Relaxed surfaces of SrNi2As2 (I4/mmm)

Miller indices refer to the conventional cell with roughly a = 4.1 Å, c = 10.3 Å. A slab's termination, or an adsorbate's site, needn't be the most stable one. Unless it was free, the lattice is the bulk crystal's, which may come from another functional.

A (103) slab (12 As, 12 Ni and 6 Sr atoms), relaxed in r2SCAN:
30
Lattice="4.08 0 0 -2.04 8.212 0 0 0 30.3627" pbc="T T F"
Ni 2.04 1.838 8.221
As 0 7.745 8.302
As 0 2.788 8.351
Sr 2.04 5.318 8.467
Ni 0 0.482 8.93
Ni 0 6.9 10.547
As 0 4.634 10.904
Sr 2.04 2.121 11.134
As 2.04 7.784 11.16
Ni 2.04 5.485 11.743
Ni 0 3.95 13.147
As 0 1.67 13.655
Sr 0 7.31 13.835
As 2.04 4.738 13.996
Ni 2.04 2.443 14.498
Ni 0 0.908 15.864
As 2.04 6.825 16.366
Sr 0 4.253 16.528
As 2.04 1.682 16.707
Ni 0 7.613 17.215
Ni 2.04 6.078 18.62
Sr 0 1.231 19.229
As 2.04 3.779 19.202
As 0 6.93 19.459
Ni 0 4.664 19.815
Ni 2.04 2.87 21.433
Sr 2.04 6.245 21.895
As 2.04 0.564 22.012
Ni 0 1.514 22.141
As 0 3.818 22.06

A (105) slab (24 As, 24 Ni and 12 Sr atoms), relaxed in r2SCAN:
60
Lattice="8.1601 0 0 -2.04 11.5769 0 0 0 26.9786" pbc="T T F"
Sr -0.06 0.368 7.947
As 1.927 2.61 8.267
As 5.953 2.513 8.489
Ni 1.935 4.839 8.716
Ni 5.995 4.779 8.746
As -0.118 5.676 9
As 3.98 5.695 9.04
Ni -0.128 3.342 9.16
Ni 3.912 3.348 9.207
Sr 1.993 8.054 9.7
Sr 6.103 8.018 9.788
As 4.09 10.428 9.842
As -0.021 10.527 9.83
Ni 2.277 1.216 10.087
Ni 6.226 1.088 10.372
As 0.156 1.845 10.997
Ni 6.094 11.037 11.036
Ni 2.064 11.07 10.966
As 4.202 1.911 11.094
Sr 2.019 4.41 11.654
Sr 6.146 4.384 11.668
Ni 4.041 9.403 11.925
Ni 0.043 9.504 11.905
As 4.06 7.019 11.968
As -0.003 7.093 11.96
Ni 6.102 7.317 13.049
As 6.129 9.712 12.963
As 2.046 9.832 13.028
Ni 2.04 7.431 13.052
Sr 2.021 0.806 13.429
Sr 6.139 0.779 13.55
Ni 4.08 5.731 13.927
Ni 0.018 5.845 13.93
As 4.075 3.33 13.951
As -0.008 3.45 14.016
As 2.06 6.143 15.011
As 6.123 6.068 15.019
Ni 6.077 3.657 15.073
Ni 2.08 3.759 15.054
Sr -0.026 8.778 15.311
Sr 4.101 8.752 15.325
Ni 0.026 2.125 15.942
As 1.918 11.251 15.884
Ni 4.056 2.092 16.012
As 5.964 11.316 15.982
Ni 1.934 0.496 16.606
Ni 5.883 0.369 16.892
As 6.141 2.635 17.149
As 2.03 2.733 17.137
Sr 0.017 5.143 17.191
Sr 4.127 5.108 17.278
Ni 2.208 9.814 17.772
Ni 6.248 9.82 17.818
As 2.14 7.466 17.938
As 6.238 7.485 17.979
Ni 0.125 8.383 18.233
Ni 4.185 8.323 18.262
As 0.167 10.649 18.49
As 4.193 10.552 18.712
Sr 0.06 1.216 19.032

A (001) slab (12 As, 12 Ni and 6 Sr atoms), relaxed in r2SCAN:
30
Lattice="4.08 0 0 0 8.1601 0 0 0 31.8268" pbc="T T F"
Sr 0 0.001 8.109
As 2.04 2.045 9.26
As 2.04 6.122 9.26
Ni 0 2.084 10.449
Ni 2.04 4.083 10.429
Ni 0 6.069 10.448
Ni 2.04 0.005 10.492
As 0 4.078 11.627
As 0 8.157 11.571
Sr 2.04 2.035 13.182
Sr 2.04 6.124 13.186
As 0 -0.001 14.782
As 0 4.074 14.752
Ni 2.04 0.01 15.919
Ni 0 2.042 15.923
Ni 2.04 4.078 15.904
Ni 0 6.11 15.907
As 2.04 6.121 17.045
As 2.04 2.046 17.075
Sr 0 4.085 18.645
Sr 0 8.157 18.641
As 2.04 2.042 20.2
As 2.04 6.123 20.256
Ni 0 6.115 21.335
Ni 2.04 0.051 21.379
Ni 0 2.037 21.398
Ni 2.04 4.036 21.378
As 0 4.075 22.566
As 0 8.158 22.567
Sr 2.04 6.119 23.718
